Relaxed surfaces of Fe5Ga3 (Cmmm)

Miller indices refer to the conventional cell with roughly a = 7.3 Å, b = 7.5 Å, c = 3.6 Å. A slab's termination, or an adsorbate's site, needn't be the most stable one. Unless it was free, the lattice is the bulk crystal's, which may come from another functional.

A (111) slab (40 Fe and 24 Ga atoms, net moment 105.5 μB), relaxed in r2SCAN:
64
Lattice="5.4129 0 0 0.2359 12.8577 0 0 0 25.8256" pbc="T T F"
Fe 5.476 4.704 7.312
Fe 2.857 4.808 7.349
Ga 1.412 6.806 7.635
Ga 1.271 0.276 7.862
Fe 4.172 6.77 7.97
Fe 4.093 0.356 8.103
Ga 2.696 2.419 8.189
Ga 2.832 8.899 8.299
Fe 5.401 2.411 8.586
Fe 5.555 8.769 8.651
Ga 4.316 10.898 9.05
Fe 1.509 10.966 9.232
Fe 1.426 4.425 9.342
Ga 4.18 4.456 9.382
Fe 0.137 6.511 9.967
Fe 2.795 6.502 9.999
Fe 2.697 0.045 10.067
Fe 5.398 0.057 10.065
Ga 1.33 2.061 10.716
Fe 4.055 2.105 10.732
Ga 1.468 8.507 10.741
Fe 4.195 8.543 10.709
Ga 2.909 10.612 11.402
Fe 5.58 10.606 11.421
Ga 2.744 4.163 11.515
Fe 5.474 4.158 11.52
Ga 4.224 6.311 12.101
Fe 1.433 6.247 12.172
Fe 1.554 12.66 12.214
Ga 4.326 12.711 12.189
Fe 2.698 1.863 12.92
Fe 5.414 1.86 12.919
Fe 2.832 8.313 12.905
Fe 5.53 8.316 12.907
Ga 1.441 10.323 13.637
Fe 4.213 10.374 13.612
Ga 1.307 3.865 13.725
Fe 4.098 3.929 13.654
Ga 2.787 6.013 14.31
Fe 5.47 6.018 14.305
Ga 2.858 12.422 14.424
Fe 5.6 12.427 14.404
Fe 1.335 1.633 15.117
Ga 4.063 1.669 15.085
Fe 1.476 8.071 15.093
Ga 4.201 8.115 15.109
Fe 2.736 3.674 15.826
Fe 2.834 10.131 15.759
Fe 5.546 10.119 15.761
Fe 5.394 3.665 15.858
Ga 1.351 5.72 16.444
Fe 4.105 5.751 16.484
Fe 4.258 12.068 16.594
Ga 1.451 12.136 16.775
Fe 5.389 1.407 17.175
Fe 5.543 7.765 17.239
Ga 2.699 1.277 17.527
Ga 2.835 7.757 17.637
Fe 1.437 9.82 17.722
Fe 1.359 3.406 17.856
Ga 4.26 9.9 17.963
Ga 4.119 3.37 18.191
Fe 2.673 5.368 18.477
Fe 5.468 5.472 18.514

A (001) slab (15 Fe and 9 Ga atoms, net moment 39.9 μB), relaxed in r2SCAN with the first 8 atoms held:
24
Lattice="5.4129 0 0 -0.1179 5.4116 0 0 0 22.8164" pbc="T T F"
Ga 4.103 1.282 10.541
Fe 1.323 1.353 10.541
Ga 1.192 4.13 10.541
Fe 3.972 4.059 10.541
Fe 0 0 12.276
Fe 2.706 0 12.276
Fe -0.059 2.706 12.276
Ga 2.647 2.706 12.276
Ga 4.077 1.307 6.982
Ga 1.218 4.104 6.982
Fe 1.23 1.257 7.234
Fe 4.065 4.155 7.234
Fe 0 0 8.846
Fe 2.706 0 8.846
Fe -0.059 2.706 8.846
Ga 2.647 2.706 8.765
Fe 1.314 1.343 13.979
Ga 4.041 1.342 14.021
Ga 1.254 4.069 14.021
Fe 3.981 4.069 13.979
Fe 0 0 15.558
Fe 2.706 0 15.698
Fe -0.059 2.706 15.698
Ga 2.647 2.706 16

A (111) slab (20 Fe and 12 Ga atoms, net moment 52.8 μB), relaxed in r2SCAN with the first 12 atoms held:
32
Lattice="5.4129 0 0 0.1179 6.4288 0 0 0 25.0951" pbc="T T F"
Ga 2.765 4.151 10.722
Fe 5.472 4.151 10.722
Ga 4.221 6.287 11.413
Fe 1.441 6.227 11.452
Fe 2.706 1.874 12.182
Fe 5.413 1.874 12.182
Fe 4.089 3.949 12.913
Ga 1.31 3.889 12.951
Ga 2.765 6.025 13.643
Fe 5.472 6.025 13.643
Ga 4.103 1.732 14.335
Fe 1.323 1.672 14.373
Ga 1.283 0.283 7.139
Fe 4.087 0.384 7.39
Ga 2.685 2.471 7.55
Fe 5.393 2.374 7.92
Ga 4.174 4.476 8.356
Fe 1.394 4.53 8.517
Fe 2.699 0.026 9.335
Fe 5.411 0.036 9.334
Ga 1.342 2.05 9.984
Fe 4.071 2.095 9.992
Fe 2.725 3.704 15.116
Fe 5.401 3.725 15.141
Ga 1.338 5.779 15.772
Fe 4.094 5.8 15.795
Fe 5.366 1.432 16.524
Ga 2.659 1.398 16.868
Fe 1.333 3.492 17.171
Ga 4.12 3.462 17.482
Fe 2.667 5.455 17.797
Fe 5.453 5.561 17.826

A (112) slab (35 Fe and 21 Ga atoms, net moment 92.7 μB), relaxed in r2SCAN with the first 24 atoms held:
56
Lattice="5.4129 0 0 0.2359 11.366 0 0 0 26.1198" pbc="T T F"
Fe 1.559 10.608 10.788
Ga 4.339 10.675 10.766
Ga 2.765 3.636 11.201
Fe 5.472 3.636 11.201
Ga 1.428 7.963 11.636
Fe 4.207 8.031 11.614
Fe 2.706 1.06 12.027
Fe 5.413 1.06 12.027
Fe 1.441 5.455 12.44
Ga 4.221 5.522 12.419
Ga 2.883 9.849 12.853
Fe 5.59 9.849 12.853
Ga 1.31 2.81 13.288
Fe 4.089 2.878 13.267
Fe 2.824 7.273 13.68
Fe 5.531 7.273 13.68
Fe 1.323 0.302 14.093
Ga 4.103 0.369 14.071
Ga 2.765 4.696 14.506
Fe 5.472 4.696 14.506
Ga 1.428 9.023 14.941
Fe 4.207 9.09 14.919
Fe 2.706 2.119 15.332
Fe 5.413 2.119 15.332
Fe 2.791 5.081 7.295
Fe 5.489 5.072 7.308
Ga 2.744 2.509 7.684
Fe 5.43 2.557 7.999
Ga 1.414 7.027 8.128
Fe 4.157 6.938 8.392
Fe 2.83 0.171 8.782
Fe 0.358 11.294 8.785
Fe 1.428 4.402 9.21
Ga 4.154 4.404 9.21
Ga 2.855 8.955 9.202
Fe 5.551 8.765 9.559
Ga 1.347 1.779 9.979
Fe 4.115 1.843 10.011
Fe 5.522 6.245 10.33
Fe 2.789 6.264 10.37
Fe 1.468 6.502 15.732
Ga 4.197 6.533 15.751
Fe 5.584 10.881 16.098
Ga 2.887 10.908 16.153
Fe 4.157 3.82 16.588
Ga 1.361 3.813 16.779
Fe 2.849 8.319 16.893
Fe 5.543 8.314 16.897
Fe 1.206 1.283 17.243
Ga 4.068 1.401 17.465
Fe 0.159 5.792 17.711
Ga 2.849 5.617 18.02
Fe 4.291 10.02 18.057
Ga 1.47 10.141 18.283
Fe 1.462 7.655 18.739
Ga 4.266 7.597 19.009
